Relaxed structures from a DFT study of an adlayer of SiH3 on Mo(321)

They can include metastable forms and reference structures, such as a clean host or a free molecule. Learned potentials proposed many of the starting structures, and made any amorphous part.

A slab (H3Mo66Si), relaxed in rev-vdW-DF2 with the first 30 atoms held:
70
Lattice="9.9571 0 0 -1.9914 11.1768 0 0 0 25" pbc="T T F"
Mo 0 0 6
Mo 7.966 1.863 6
Mo 5.974 3.726 6
Mo 3.983 5.588 6
Mo 1.991 7.451 6
Mo 0 9.314 6
Mo 2.987 0.532 6.841
Mo 0.996 2.395 6.841
Mo 8.961 4.258 6.841
Mo 6.97 6.121 6.841
Mo 4.978 7.983 6.841
Mo 2.987 9.846 6.841
Mo 5.974 1.065 7.683
Mo 3.983 2.927 7.683
Mo 1.991 4.79 7.683
Mo 0 6.653 7.683
Mo 7.966 8.516 7.683
Mo 5.974 10.379 7.683
Mo 8.961 1.597 8.525
Mo 6.97 3.46 8.525
Mo 4.978 5.322 8.525
Mo 2.987 7.185 8.525
Mo 0.996 9.048 8.525
Mo -0.996 10.911 8.525
Mo 3.983 0.266 9.366
Mo 1.991 2.129 9.366
Mo 0 3.992 9.366
Mo 7.966 5.854 9.366
Mo 5.974 7.717 9.366
Mo 3.983 9.58 9.366
Mo 6.99 0.792 10.216
Mo 5 2.651 10.219
Mo 3.007 4.516 10.219
Mo 1.018 6.377 10.216
Mo -0.983 8.242 10.195
Mo 6.99 10.103 10.219
Mo 2.025 8.752 11.042
Mo 0.04 1.308 11.071
Mo 8.008 3.169 11.072
Mo 6.011 5.032 11.07
Mo 4.026 6.901 11.079
Mo 0.045 10.622 11.074
Mo 3.024 1.842 11.908
Mo 1.031 3.691 11.917
Mo -0.965 5.569 11.877
Mo 7.004 7.433 11.913
Mo 5.023 9.298 11.903
Mo 3.021 11.135 11.922
Mo 2.029 6.082 12.748
Mo 0 7.981 12.729
Mo 7.982 0.531 12.776
Mo 5.998 2.381 12.77
Mo 4.021 4.24 12.785
Mo 7.976 9.848 12.762
Mo 0.963 1.079 13.487
Mo 8.931 2.945 13.491
Mo 6.987 4.816 13.484
Mo 4.98 6.659 13.489
Mo 0.96 10.414 13.503
Mo 2.953 8.478 13.57
Mo 3.957 1.575 14.228
Mo 1.972 3.424 14.248
Mo 7.94 7.2 14.231
Mo 5.958 9.035 14.221
Mo 3.963 10.905 14.227
Mo 0.081 5.325 14.273
Si 0.924 7.716 15.071
H 2.591 7.948 15.314
H 0.898 6.158 15.741
H 0.553 8.376 16.372

A slab (H3Mo66Si), relaxed in rev-vdW-DF2 with the first 30 atoms held:
70
Lattice="9.9571 0 0 -1.9914 11.1768 0 0 0 25" pbc="T T F"
Mo 0 0 6
Mo 7.966 1.863 6
Mo 5.974 3.726 6
Mo 3.983 5.588 6
Mo 1.991 7.451 6
Mo 0 9.314 6
Mo 2.987 0.532 6.841
Mo 0.996 2.395 6.841
Mo 8.961 4.258 6.841
Mo 6.97 6.121 6.841
Mo 4.978 7.983 6.841
Mo 2.987 9.846 6.841
Mo 5.974 1.065 7.683
Mo 3.983 2.927 7.683
Mo 1.991 4.79 7.683
Mo 0 6.653 7.683
Mo 7.966 8.516 7.683
Mo 5.974 10.379 7.683
Mo 8.961 1.597 8.525
Mo 6.97 3.46 8.525
Mo 4.978 5.322 8.525
Mo 2.987 7.185 8.525
Mo 0.996 9.048 8.525
Mo -0.996 10.911 8.525
Mo 3.983 0.266 9.366
Mo 1.991 2.129 9.366
Mo 0 3.992 9.366
Mo 7.966 5.854 9.366
Mo 5.974 7.717 9.366
Mo 3.983 9.58 9.366
Mo 6.989 0.789 10.21
Mo 4.991 2.647 10.195
Mo 3.01 4.518 10.222
Mo 1.016 6.379 10.218
Mo -0.977 8.245 10.216
Mo 6.993 10.102 10.219
Mo 0.039 1.305 11.066
Mo 8.008 3.179 11.076
Mo 6.016 5.025 11.057
Mo 4.023 6.899 11.071
Mo 2.029 8.758 11.074
Mo 0.04 10.624 11.077
Mo 3.02 1.841 11.892
Mo 1.021 3.704 11.907
Mo -0.948 5.574 11.91
Mo 7.007 7.418 11.918
Mo 5.019 9.289 11.906
Mo 3.019 11.145 11.917
Mo 5.999 2.377 12.723
Mo 3.976 4.252 12.713
Mo 8.002 0.505 12.773
Mo 2.005 6.112 12.778
Mo 0.025 7.982 12.774
Mo 7.992 9.835 12.777
Mo 0.997 1.077 13.499
Mo 8.963 2.936 13.491
Mo 4.936 6.682 13.481
Mo 2.965 8.534 13.49
Mo 0.961 10.409 13.502
Mo 6.918 4.79 13.576
Mo 1.965 3.449 14.223
Mo -0.012 5.306 14.229
Mo 7.945 7.185 14.226
Mo 5.948 9.034 14.236
Mo 3.981 10.874 14.23
Mo 4.023 1.629 14.287
Si 6.142 2.887 15.183
H 6.165 4.571 15.309
H 4.527 2.857 15.682
H 6.853 2.492 16.441

A slab (H9Mo66Si3), relaxed in rev-vdW-DF2 with the first 30 atoms held:
78
Lattice="9.9571 0 0 -1.9914 11.1768 0 0 0 25" pbc="T T F"
Mo 0 0 6
Mo 7.966 1.863 6
Mo 5.974 3.726 6
Mo 3.983 5.588 6
Mo 1.991 7.451 6
Mo 0 9.314 6
Mo 2.987 0.532 6.841
Mo 0.996 2.395 6.841
Mo 8.961 4.258 6.841
Mo 6.97 6.121 6.841
Mo 4.978 7.983 6.841
Mo 2.987 9.846 6.841
Mo 5.974 1.065 7.683
Mo 3.983 2.927 7.683
Mo 1.991 4.79 7.683
Mo 0 6.653 7.683
Mo 7.966 8.516 7.683
Mo 5.974 10.379 7.683
Mo 8.961 1.597 8.525
Mo 6.97 3.46 8.525
Mo 4.978 5.322 8.525
Mo 2.987 7.185 8.525
Mo 0.996 9.048 8.525
Mo -0.996 10.911 8.525
Mo 3.983 0.266 9.366
Mo 1.991 2.129 9.366
Mo 0 3.992 9.366
Mo 7.966 5.854 9.366
Mo 5.974 7.717 9.366
Mo 3.983 9.58 9.366
Mo 6.979 0.796 10.197
Mo 4.996 2.652 10.221
Mo 2.997 4.521 10.197
Mo 1.013 6.378 10.221
Mo -0.986 8.247 10.197
Mo 6.987 10.103 10.221
Mo 0.033 1.309 11.042
Mo 6.008 5.035 11.042
Mo 2.025 8.761 11.042
Mo 8.016 3.183 11.084
Mo 4.033 6.909 11.085
Mo 0.05 10.635 11.085
Mo 3.023 1.85 11.87
Mo 1.025 3.672 11.939
Mo -0.96 5.575 11.87
Mo 7 7.398 11.939
Mo 5.014 9.301 11.87
Mo 3.016 11.124 11.939
Mo 7.966 0.532 12.747
Mo 5.992 2.369 12.729
Mo 3.984 4.258 12.747
Mo 2.01 6.095 12.728
Mo 0.001 7.983 12.748
Mo 7.984 9.821 12.729
Mo 8.957 2.929 13.514
Mo 4.974 6.654 13.515
Mo 0.991 10.38 13.515
Mo 1 1.034 13.574
Mo 6.975 4.759 13.573
Mo 2.992 8.485 13.573
Mo 4.047 1.603 14.274
Mo 1.974 3.485 14.267
Mo 0.064 5.328 14.274
Mo 7.949 7.21 14.268
Mo 6.038 9.055 14.274
Mo 3.966 10.936 14.267
Si 8.95 0.259 15.076
Si 4.969 3.982 15.076
Si 0.988 7.706 15.075
H 0.687 0.414 15.295
H 6.664 4.136 15.294
H 2.684 7.858 15.292
H 4.96 2.402 15.708
H 0.983 6.124 15.706
H 6.953 9.855 15.706
H 8.611 0.889 16.401
H 4.634 4.612 16.401
H 0.653 8.334 16.401

A slab (H9Mo66Si3), relaxed in rev-vdW-DF2 with the first 30 atoms held:
78
Lattice="9.9571 0 0 -1.9914 11.1768 0 0 0 25" pbc="T T F"
Mo 0 0 6
Mo 7.966 1.863 6
Mo 5.974 3.726 6
Mo 3.983 5.588 6
Mo 1.991 7.451 6
Mo 0 9.314 6
Mo 2.987 0.532 6.841
Mo 0.996 2.395 6.841
Mo 8.961 4.258 6.841
Mo 6.97 6.121 6.841
Mo 4.978 7.983 6.841
Mo 2.987 9.846 6.841
Mo 5.974 1.065 7.683
Mo 3.983 2.927 7.683
Mo 1.991 4.79 7.683
Mo 0 6.653 7.683
Mo 7.966 8.516 7.683
Mo 5.974 10.379 7.683
Mo 8.961 1.597 8.525
Mo 6.97 3.46 8.525
Mo 4.978 5.322 8.525
Mo 2.987 7.185 8.525
Mo 0.996 9.048 8.525
Mo -0.996 10.911 8.525
Mo 3.983 0.266 9.366
Mo 1.991 2.129 9.366
Mo 0 3.992 9.366
Mo 7.966 5.854 9.366
Mo 5.974 7.717 9.366
Mo 3.983 9.58 9.366
Mo 6.976 0.797 10.195
Mo 4.989 2.647 10.196
Mo 3.007 4.522 10.224
Mo 1.014 6.379 10.224
Mo -0.986 8.25 10.194
Mo 6.988 10.105 10.223
Mo 0.033 1.312 11.038
Mo 2.022 8.758 11.048
Mo 8.014 3.186 11.081
Mo 6.021 5.027 11.064
Mo 4.028 6.912 11.079
Mo 0.048 10.642 11.088
Mo 3.032 1.847 11.89
Mo 1.016 3.675 11.926
Mo -0.954 5.581 11.88
Mo 7.001 7.409 11.932
Mo 5.014 9.297 11.864
Mo 3.014 11.124 11.936
Mo 7.966 0.527 12.747
Mo 5.987 2.386 12.725
Mo 3.981 4.256 12.719
Mo 2.013 6.089 12.747
Mo 0.003 7.991 12.749
Mo 7.982 9.825 12.725
Mo 8.964 2.941 13.521
Mo 4.97 6.655 13.49
Mo 0.978 10.396 13.517
Mo 0.98 1.036 13.589
Mo 6.961 4.784 13.583
Mo 2.994 8.486 13.584
Mo 4.012 1.633 14.288
Mo 1.97 3.461 14.25
Mo 0.083 5.337 14.285
Mo 7.942 7.21 14.258
Mo 6.03 9.054 14.282
Mo 3.977 10.927 14.251
Si 8.947 0.231 15.081
Si 0.961 7.75 15.082
Si 6.096 2.946 15.187
H 0.697 0.357 15.287
H 6.101 4.649 15.268
H 2.643 7.925 15.321
H 4.47 2.924 15.65
H 0.917 6.193 15.741
H 6.977 9.812 15.699
H 8.632 0.835 16.421
H 0.603 8.407 16.388
H 6.776 2.569 16.467

A slab (H9Mo66Si3), relaxed in rev-vdW-DF2 with the first 30 atoms held:
78
Lattice="9.9571 0 0 -1.9914 11.1768 0 0 0 25" pbc="T T F"
Mo 0 0 6
Mo 7.966 1.863 6
Mo 5.974 3.726 6
Mo 3.983 5.588 6
Mo 1.991 7.451 6
Mo 0 9.314 6
Mo 2.987 0.532 6.841
Mo 0.996 2.395 6.841
Mo 8.961 4.258 6.841
Mo 6.97 6.121 6.841
Mo 4.978 7.983 6.841
Mo 2.987 9.846 6.841
Mo 5.974 1.065 7.683
Mo 3.983 2.927 7.683
Mo 1.991 4.79 7.683
Mo 0 6.653 7.683
Mo 7.966 8.516 7.683
Mo 5.974 10.379 7.683
Mo 8.961 1.597 8.525
Mo 6.97 3.46 8.525
Mo 4.978 5.322 8.525
Mo 2.987 7.185 8.525
Mo 0.996 9.048 8.525
Mo -0.996 10.911 8.525
Mo 3.983 0.266 9.366
Mo 1.991 2.129 9.366
Mo 0 3.992 9.366
Mo 7.966 5.854 9.366
Mo 5.974 7.717 9.366
Mo 3.983 9.58 9.366
Mo 6.981 0.792 10.196
Mo 4.998 2.654 10.222
Mo 2.994 4.52 10.196
Mo 1.01 6.384 10.22
Mo -0.983 8.246 10.198
Mo 6.987 10.103 10.21
Mo 6.006 5.033 11.045
Mo 2.029 8.764 11.047
Mo 0.048 1.318 11.076
Mo 8.008 3.175 11.064
Mo 4.03 6.911 11.084
Mo 0.049 10.623 11.072
Mo 3.013 1.845 11.887
Mo 1.033 3.701 11.925
Mo -0.968 5.564 11.88
Mo 7.005 7.407 11.923
Mo 5.022 9.29 11.91
Mo 3.013 11.131 11.916
Mo 7.99 0.515 12.731
Mo 5.98 2.37 12.725
Mo 3.975 4.26 12.738
Mo 2.004 6.106 12.736
Mo -0.005 7.986 12.744
Mo 7.989 9.828 12.762
Mo 1.042 1.07 13.49
Mo 4.969 6.676 13.511
Mo 1.003 10.402 13.519
Mo 8.943 2.912 13.573
Mo 6.949 4.768 13.565
Mo 2.952 8.494 13.585
Mo 5.978 9.016 14.239
Mo 4.039 1.628 14.281
Mo 1.967 3.479 14.261
Mo 0.053 5.337 14.28
Mo 7.933 7.216 14.253
Mo 4.036 10.934 14.319
Si 4.901 4.052 15.076
Si 0.945 7.716 15.085
Si 8.235 0.96 15.187
H 6.552 4.319 15.329
H 2.624 7.889 15.312
H 8.342 2.612 15.363
H 6.667 0.903 15.737
H 4.835 2.519 15.743
H 0.921 6.15 15.733
H 8.967 0.517 16.416
H 4.512 4.729 16.364
H 0.587 8.366 16.393

A slab (H9Mo66Si3), relaxed in rev-vdW-DF2 with the first 30 atoms held:
78
Lattice="9.9571 0 0 -1.9914 11.1768 0 0 0 25" pbc="T T F"
Mo 0 0 6
Mo 7.966 1.863 6
Mo 5.974 3.726 6
Mo 3.983 5.588 6
Mo 1.991 7.451 6
Mo 0 9.314 6
Mo 2.987 0.532 6.841
Mo 0.996 2.395 6.841
Mo 8.961 4.258 6.841
Mo 6.97 6.121 6.841
Mo 4.978 7.983 6.841
Mo 2.987 9.846 6.841
Mo 5.974 1.065 7.683
Mo 3.983 2.927 7.683
Mo 1.991 4.79 7.683
Mo 0 6.653 7.683
Mo 7.966 8.516 7.683
Mo 5.974 10.379 7.683
Mo 8.961 1.597 8.525
Mo 6.97 3.46 8.525
Mo 4.978 5.322 8.525
Mo 2.987 7.185 8.525
Mo 0.996 9.048 8.525
Mo -0.996 10.911 8.525
Mo 3.983 0.266 9.366
Mo 1.991 2.129 9.366
Mo 0 3.992 9.366
Mo 7.966 5.854 9.366
Mo 5.974 7.717 9.366
Mo 3.983 9.58 9.366
Mo 6.991 0.792 10.221
Mo 4.988 2.657 10.196
Mo 2.998 4.517 10.196
Mo 1.015 6.381 10.218
Mo -0.986 8.243 10.193
Mo 6.985 10.111 10.219
Mo 8.004 3.173 11.041
Mo 2.033 8.759 11.046
Mo 0.046 1.323 11.083
Mo 6.023 5.044 11.08
Mo 4.028 6.9 11.065
Mo 0.04 10.627 11.075
Mo 3.02 1.836 11.913
Mo 1.044 3.7 11.895
Mo -0.969 5.552 11.898
Mo 7.011 7.437 11.911
Mo 5.016 9.273 11.925
Mo 3.009 11.137 11.888
Mo 7.993 0.498 12.744
Mo 5.992 2.378 12.739
Mo 4.006 4.243 12.731
Mo 1.99 6.101 12.732
Mo -0.011 7.99 12.726
Mo 7.985 9.852 12.764
Mo 0.993 1.069 13.508
Mo 7.01 4.814 13.513
Mo 1.003 10.432 13.505
Mo 8.964 2.891 13.579
Mo 4.956 6.637 13.579
Mo 2.934 8.474 13.566
Mo 3.987 1.58 14.246
Mo 7.921 7.217 14.241
Mo 2.037 3.469 14.297
Mo 0.051 5.363 14.282
Mo 5.957 9.037 14.258
Mo 4.055 10.91 14.299
Si 6.971 2.094 15.075
Si 0.882 7.792 15.071
Si 4.167 4.734 15.192
H 8.671 2.237 15.291
H 4.245 6.396 15.326
H 2.518 8.113 15.347
H 6.946 0.516 15.728
H 2.583 4.681 15.7
H 0.775 6.279 15.76
H 0.462 8.488 16.339
H 6.648 2.721 16.403
H 4.886 4.331 16.44

A slab (H12Mo66Si4), relaxed in rev-vdW-DF2 with the first 30 atoms held:
82
Lattice="9.9571 0 0 -1.9914 11.1768 0 0 0 25" pbc="T T F"
Mo 0 0 6
Mo 7.966 1.863 6
Mo 5.974 3.726 6
Mo 3.983 5.588 6
Mo 1.991 7.451 6
Mo 0 9.314 6
Mo 2.987 0.532 6.841
Mo 0.996 2.395 6.841
Mo 8.961 4.258 6.841
Mo 6.97 6.121 6.841
Mo 4.978 7.983 6.841
Mo 2.987 9.846 6.841
Mo 5.974 1.065 7.683
Mo 3.983 2.927 7.683
Mo 1.991 4.79 7.683
Mo 0 6.653 7.683
Mo 7.966 8.516 7.683
Mo 5.974 10.379 7.683
Mo 8.961 1.597 8.525
Mo 6.97 3.46 8.525
Mo 4.978 5.322 8.525
Mo 2.987 7.185 8.525
Mo 0.996 9.048 8.525
Mo -0.996 10.911 8.525
Mo 3.983 0.266 9.366
Mo 1.991 2.129 9.366
Mo 0 3.992 9.366
Mo 7.966 5.854 9.366
Mo 5.974 7.717 9.366
Mo 3.983 9.58 9.366
Mo 6.99 0.793 10.223
Mo 4.983 2.658 10.194
Mo 2.995 4.521 10.193
Mo 1.016 6.381 10.223
Mo -0.991 8.246 10.194
Mo 6.978 10.11 10.193
Mo 8.006 3.175 11.042
Mo 2.031 8.763 11.041
Mo 0.046 1.317 11.069
Mo 6.022 5.045 11.082
Mo 4.029 6.905 11.069
Mo 0.048 10.634 11.082
Mo 3.028 1.84 11.915
Mo 1.035 3.687 11.908
Mo -0.97 5.548 11.889
Mo 7.011 7.428 11.915
Mo 5.018 9.276 11.907
Mo 3.013 11.137 11.89
Mo 7.968 0.507 12.725
Mo 5.978 2.385 12.738
Mo 3.998 4.252 12.736
Mo 1.994 6.096 12.724
Mo 0.004 7.973 12.738
Mo 7.981 9.84 12.736
Mo 7.003 4.826 13.517
Mo 1.029 10.414 13.517
Mo 0.975 1.052 13.582
Mo 8.941 2.893 13.569
Mo 4.958 6.641 13.581
Mo 2.967 8.482 13.569
Mo 3.973 1.592 14.25
Mo 7.958 7.178 14.25
Mo 2.021 3.478 14.308
Mo 0.043 5.353 14.294
Mo 6.003 9.066 14.308
Mo 4.027 10.94 14.294
Si 6.915 2.17 15.075
Si 0.942 7.757 15.075
Si 4.153 4.749 15.201
Si -1.821 10.337 15.201
H 0.273 0.815 15.338
H 8.567 2.459 15.333
H 4.257 6.404 15.335
H 2.595 8.043 15.331
H 6.81 0.639 15.745
H 2.572 4.701 15.699
H 0.838 6.225 15.745
H 6.555 10.287 15.699
H 6.551 2.818 16.383
H 0.58 8.405 16.382
H 4.85 4.351 16.462
H -1.125 9.937 16.462

A slab (H12Mo66Si4), relaxed in rev-vdW-DF2 with the first 30 atoms held:
82
Lattice="9.9571 0 0 -1.9914 11.1768 0 0 0 25" pbc="T T F"
Mo 0 0 6
Mo 7.966 1.863 6
Mo 5.974 3.726 6
Mo 3.983 5.588 6
Mo 1.991 7.451 6
Mo 0 9.314 6
Mo 2.987 0.532 6.841
Mo 0.996 2.395 6.841
Mo 8.961 4.258 6.841
Mo 6.97 6.121 6.841
Mo 4.978 7.983 6.841
Mo 2.987 9.846 6.841
Mo 5.974 1.065 7.683
Mo 3.983 2.927 7.683
Mo 1.991 4.79 7.683
Mo 0 6.653 7.683
Mo 7.966 8.516 7.683
Mo 5.974 10.379 7.683
Mo 8.961 1.597 8.525
Mo 6.97 3.46 8.525
Mo 4.978 5.322 8.525
Mo 2.987 7.185 8.525
Mo 0.996 9.048 8.525
Mo -0.996 10.911 8.525
Mo 3.983 0.266 9.366
Mo 1.991 2.129 9.366
Mo 0 3.992 9.366
Mo 7.966 5.854 9.366
Mo 5.974 7.717 9.366
Mo 3.983 9.58 9.366
Mo 6.984 0.794 10.234
Mo 4.984 2.66 10.201
Mo 2.987 4.515 10.181
Mo 1.009 6.383 10.234
Mo -0.99 8.248 10.201
Mo 6.97 10.104 10.181
Mo 0.05 1.317 11.061
Mo 8.006 3.183 11.051
Mo 6.014 5.038 11.072
Mo 4.033 6.906 11.061
Mo 2.031 8.771 11.051
Mo 0.04 10.627 11.072
Mo 3.04 1.817 11.926
Mo 1.043 3.683 11.92
Mo -0.95 5.552 11.87
Mo 7.023 7.405 11.926
Mo 5.026 9.272 11.92
Mo 3.032 11.14 11.87
Mo 7.999 0.524 12.713
Mo 3.969 4.256 12.691
Mo 2.025 6.112 12.713
Mo 7.951 9.844 12.691
Mo 5.975 2.382 12.788
Mo 0.001 7.97 12.788
Mo 1.014 1.101 13.595
Mo 8.946 2.854 13.575
Mo 7.01 4.779 13.581
Mo 4.997 6.689 13.595
Mo 2.972 8.442 13.575
Mo 1.036 10.368 13.581
Mo 3.979 1.634 14.274
Mo 2.021 3.48 14.274
Mo 0.034 5.279 14.278
Mo 7.962 7.222 14.274
Mo 6.004 9.069 14.274
Mo 4.017 10.867 14.278
Si 4.839 4.528 15.008
Si -1.135 10.117 15.008
Si 6.995 1.997 15.101
H 8.125 5.481 15.116
Si 1.02 7.585 15.101
H 2.151 11.07 15.116
H 0.499 0.585 15.315
H 8.651 2.334 15.319
H 4.482 6.173 15.315
H 2.676 7.923 15.319
H 7.082 0.355 15.642
H 1.108 5.944 15.642
H 6.686 2.517 16.474
H 4.861 4.17 16.463
H 0.712 8.105 16.474
H -1.113 9.758 16.463

A slab (H12Mo66Si4), relaxed in rev-vdW-DF2 with the first 30 atoms held:
82
Lattice="9.9571 0 0 -1.9914 11.1768 0 0 0 25" pbc="T T F"
Mo 0 0 6
Mo 7.966 1.863 6
Mo 5.974 3.726 6
Mo 3.983 5.588 6
Mo 1.991 7.451 6
Mo 0 9.314 6
Mo 2.987 0.532 6.841
Mo 0.996 2.395 6.841
Mo 8.961 4.258 6.841
Mo 6.97 6.121 6.841
Mo 4.978 7.983 6.841
Mo 2.987 9.846 6.841
Mo 5.974 1.065 7.683
Mo 3.983 2.927 7.683
Mo 1.991 4.79 7.683
Mo 0 6.653 7.683
Mo 7.966 8.516 7.683
Mo 5.974 10.379 7.683
Mo 8.961 1.597 8.525
Mo 6.97 3.46 8.525
Mo 4.978 5.322 8.525
Mo 2.987 7.185 8.525
Mo 0.996 9.048 8.525
Mo -0.996 10.911 8.525
Mo 3.983 0.266 9.366
Mo 1.991 2.129 9.366
Mo 0 3.992 9.366
Mo 7.966 5.854 9.366
Mo 5.974 7.717 9.366
Mo 3.983 9.58 9.366
Mo 6.99 0.798 10.221
Mo 4.99 2.661 10.196
Mo 3.001 4.526 10.22
Mo 1.004 6.375 10.221
Mo -0.988 8.243 10.193
Mo 6.977 10.11 10.203
Mo 8.005 3.179 11.05
Mo 4.004 6.912 11.032
Mo 2.029 8.758 11.043
Mo 0.04 1.312 11.064
Mo 6.017 5.037 11.074
Mo 0.048 10.635 11.078
Mo 3.026 1.849 11.903
Mo 1.033 3.684 11.922
Mo -0.977 5.562 11.902
Mo 6.987 7.449 11.897
Mo 5.01 9.287 11.887
Mo 3.015 11.14 11.901
Mo 7.964 0.496 12.746
Mo 5.967 2.402 12.727
Mo 2.034 6.087 12.746
Mo 0.048 7.979 12.729
Mo 7.986 9.806 12.716
Mo 4.006 4.256 12.758
Mo 6.991 4.829 13.532
Mo 4.969 6.645 13.48
Mo 1.035 10.412 13.513
Mo 0.975 1.039 13.568
Mo 8.913 2.896 13.568
Mo 2.989 8.479 13.569
Mo 3.931 1.619 14.241
Mo 1.974 3.435 14.252
Mo 0.092 5.32 14.313
Mo 8.023 7.153 14.299
Mo 4.02 10.97 14.319
Mo 5.944 9.126 14.413
Si 6.858 2.228 15.077
Si 0.977 7.697 15.088
Si -1.795 10.304 15.162
H 0.265 0.797 15.303
H 8.501 2.51 15.346
H 2.642 7.959 15.316
H 1.031 6.114 15.72
H 6.581 10.29 15.732
H 6.737 0.717 15.783
Si 5.956 6.89 15.763
H 7.601 6.788 16.084
H 5.604 8.509 16.125
H 6.448 2.933 16.344
H 0.638 8.321 16.411
H -1.075 9.922 16.417
H 5.543 6.365 17.102

A slab (H12Mo66Si4), relaxed in rev-vdW-DF2 with the first 30 atoms held:
82
Lattice="9.9571 0 0 -1.9914 11.1768 0 0 0 25" pbc="T T F"
Mo 0 0 6
Mo 7.966 1.863 6
Mo 5.974 3.726 6
Mo 3.983 5.588 6
Mo 1.991 7.451 6
Mo 0 9.314 6
Mo 2.987 0.532 6.841
Mo 0.996 2.395 6.841
Mo 8.961 4.258 6.841
Mo 6.97 6.121 6.841
Mo 4.978 7.983 6.841
Mo 2.987 9.846 6.841
Mo 5.974 1.065 7.683
Mo 3.983 2.927 7.683
Mo 1.991 4.79 7.683
Mo 0 6.653 7.683
Mo 7.966 8.516 7.683
Mo 5.974 10.379 7.683
Mo 8.961 1.597 8.525
Mo 6.97 3.46 8.525
Mo 4.978 5.322 8.525
Mo 2.987 7.185 8.525
Mo 0.996 9.048 8.525
Mo -0.996 10.911 8.525
Mo 3.983 0.266 9.366
Mo 1.991 2.129 9.366
Mo 0 3.992 9.366
Mo 7.966 5.854 9.366
Mo 5.974 7.717 9.366
Mo 3.983 9.58 9.366
Mo 6.992 0.798 10.217
Mo 4.986 2.655 10.196
Mo 2.993 4.515 10.216
Mo 1.02 6.378 10.227
Mo -0.983 8.241 10.195
Mo 6.982 10.109 10.192
Mo 5.991 5.026 11.03
Mo 2.032 8.759 11.032
Mo 0.041 1.324 11.067
Mo 8.006 3.18 11.061
Mo 4.041 6.905 11.084
Mo 0.045 10.629 11.075
Mo 3.023 1.848 11.906
Mo -0.985 5.564 11.897
Mo 6.989 7.412 11.909
Mo 5.028 9.293 11.886
Mo 3.006 11.134 11.882
Mo 1.025 3.697 11.951
Mo 7.961 0.52 12.721
Mo 5.959 2.392 12.721
Mo 2.072 6.094 12.721
Mo 0.039 7.954 12.736
Mo 7.987 9.827 12.703
Mo 4.014 4.263 12.764
Mo 6.992 4.804 13.52
Mo 5.025 6.667 13.511
Mo 1.036 10.394 13.505
Mo 0.974 1.037 13.58
Mo 8.894 2.86 13.609
Mo 3.007 8.487 13.568
Mo 3.933 1.626 14.235
Mo 1.993 3.438 14.271
Mo 7.977 7.329 14.342
Mo 6.022 9.101 14.328
Mo 4.011 10.913 14.269
Mo 0.082 5.314 14.356
Si 6.816 2.134 15.087
Si 1.022 7.685 15.059
Si -1.745 10.271 15.19
H 0.286 0.797 15.298
H 2.734 7.816 15.265
H 8.469 2.323 15.352
H 1.141 6.078 15.638
H 6.76 0.584 15.736
H 6.634 10.286 15.712
Si 7.849 5.267 15.815
H -0.492 4.923 16.08
H 7.681 6.917 16.141
H 6.408 2.717 16.409
H 0.732 8.249 16.422
H -1.035 9.967 16.471
H 7.435 4.816 17.18

A slab (H15Mo66Si5), relaxed in rev-vdW-DF2 with the first 30 atoms held:
86
Lattice="9.9571 0 0 -1.9914 11.1768 0 0 0 25" pbc="T T F"
Mo 0 0 6
Mo 7.966 1.863 6
Mo 5.974 3.726 6
Mo 3.983 5.588 6
Mo 1.991 7.451 6
Mo 0 9.314 6
Mo 2.987 0.532 6.841
Mo 0.996 2.395 6.841
Mo 8.961 4.258 6.841
Mo 6.97 6.121 6.841
Mo 4.978 7.983 6.841
Mo 2.987 9.846 6.841
Mo 5.974 1.065 7.683
Mo 3.983 2.927 7.683
Mo 1.991 4.79 7.683
Mo 0 6.653 7.683
Mo 7.966 8.516 7.683
Mo 5.974 10.379 7.683
Mo 8.961 1.597 8.525
Mo 6.97 3.46 8.525
Mo 4.978 5.322 8.525
Mo 2.987 7.185 8.525
Mo 0.996 9.048 8.525
Mo -0.996 10.911 8.525
Mo 3.983 0.266 9.366
Mo 1.991 2.129 9.366
Mo 0 3.992 9.366
Mo 7.966 5.854 9.366
Mo 5.974 7.717 9.366
Mo 3.983 9.58 9.366
Mo 6.994 0.798 10.223
Mo 4.983 2.657 10.196
Mo 2.985 4.512 10.186
Mo 1.016 6.379 10.227
Mo -0.99 8.242 10.195
Mo 6.981 10.113 10.19
Mo 5.999 5.037 11.035
Mo 2.031 8.763 11.03
Mo 0.044 1.328 11.07
Mo 8.006 3.183 11.06
Mo 4.032 6.896 11.069
Mo 0.047 10.631 11.078
Mo 3.022 1.839 11.913
Mo 1.023 3.703 11.934
Mo -0.988 5.565 11.9
Mo 6.994 7.413 11.905
Mo 5.025 9.276 11.897
Mo 3.009 11.129 11.877
Mo 7.966 0.514 12.722
Mo 5.972 2.377 12.733
Mo 4.003 4.253 12.719
Mo 2.032 6.104 12.695
Mo 0.033 7.961 12.736
Mo 7.979 9.828 12.708
Mo 1.033 10.404 13.508
Mo 0.98 1.04 13.578
Mo 8.935 2.857 13.606
Mo 6.999 4.786 13.551
Mo 4.991 6.66 13.576
Mo 2.988 8.481 13.554
Mo 3.972 1.589 14.243
Mo 2.049 3.477 14.323
Mo 7.969 7.314 14.334
Mo 6 9.101 14.338
Mo 4.01 10.9 14.283
Mo 0.046 5.34 14.361
Si 6.883 2.099 15.087
Si 0.974 7.744 15.063
Si 4.246 4.709 15.181
Si -1.755 10.282 15.192
H 0.31 0.794 15.31
H 8.548 2.293 15.339
H 2.642 7.986 15.3
H 4.385 6.348 15.369
H 6.812 0.539 15.731
H 2.657 4.67 15.688
H 1.013 6.189 15.673
H 6.633 10.284 15.72
Si 7.842 5.262 15.836
H -0.501 4.918 16.086
H 7.632 6.91 16.133
H 6.532 2.654 16.437
H 4.895 4.252 16.448
H 0.647 8.335 16.406
H -1.055 9.959 16.472
H 7.438 4.821 17.208
